Relaxed structures: Pm-3m TmAu(110) on Fm-3m Cu(110)

1 cell of TmAu(110) on 2 of Cu(110), with [001] along [001]; the film is strained by +1.7% and +1.7% in the plane and −1.6% along its normal. The learned potential PET-MAD placed the film on the substrate, for up to three pairs of terminations. DFT then relaxed up to 6 Å on each side of the interface, with the rest of the substrate held and the rest of the film rigid, and the same atoms of each slab alone.

The interface (5 Au, 20 Cu and 5 Tm atoms), relaxed in r2SCAN+rVV10:
30
Lattice="0 3.5694 0 -5.0479 0 0 0 0 38.4" pbc="T T F"
Cu -3.782 1.783 7.527
Cu -1.258 1.783 7.527
Cu -5.044 3.568 8.662
Cu -2.52 3.568 8.662
Cu -3.781 1.785 9.959
Cu -1.257 1.785 9.959
Cu -5.046 0 11.194
Cu -2.523 0 11.194
Cu -3.786 1.785 12.432
Cu -1.262 1.785 12.432
Cu -2.529 0 13.696
Cu -0.003 0 13.696
Cu -3.793 1.785 14.947
Cu -1.269 1.785 14.951
Cu -2.534 0.001 16.201
Cu -0.01 0.001 16.201
Cu -3.799 1.786 17.488
Cu -1.275 1.786 17.476
Cu -2.534 0.001 18.676
Cu -0.02 0.001 18.674
Tm -3.806 1.787 20.561
Au -1.279 0.004 20.95
Au -3.812 0.001 23.078
Tm -1.287 1.789 23.2
Au -1.287 0.004 25.586
Tm -3.811 1.789 25.586
Tm -1.291 1.792 28.101
Au -3.814 0.008 28.258
Au -1.295 0.011 30.442
Tm -3.816 1.796 30.709

The strained slab of Pm-3m TmAu(110) alone (5 Au and 5 Tm atoms), relaxed in r2SCAN+rVV10:
10
Lattice="0 3.5694 0 -5.0479 0 0 0 0 24" pbc="T T F"
Tm -3.818 1.794 7.13
Au -1.295 0.009 7.33
Au -3.819 0.009 9.502
Tm -1.294 1.794 9.569
Au -1.292 0.008 11.987
Tm -3.816 1.793 11.987
Tm -1.296 1.795 14.502
Au -3.82 0.011 14.658
Au -1.3 0.015 16.842
Tm -3.821 1.8 17.11
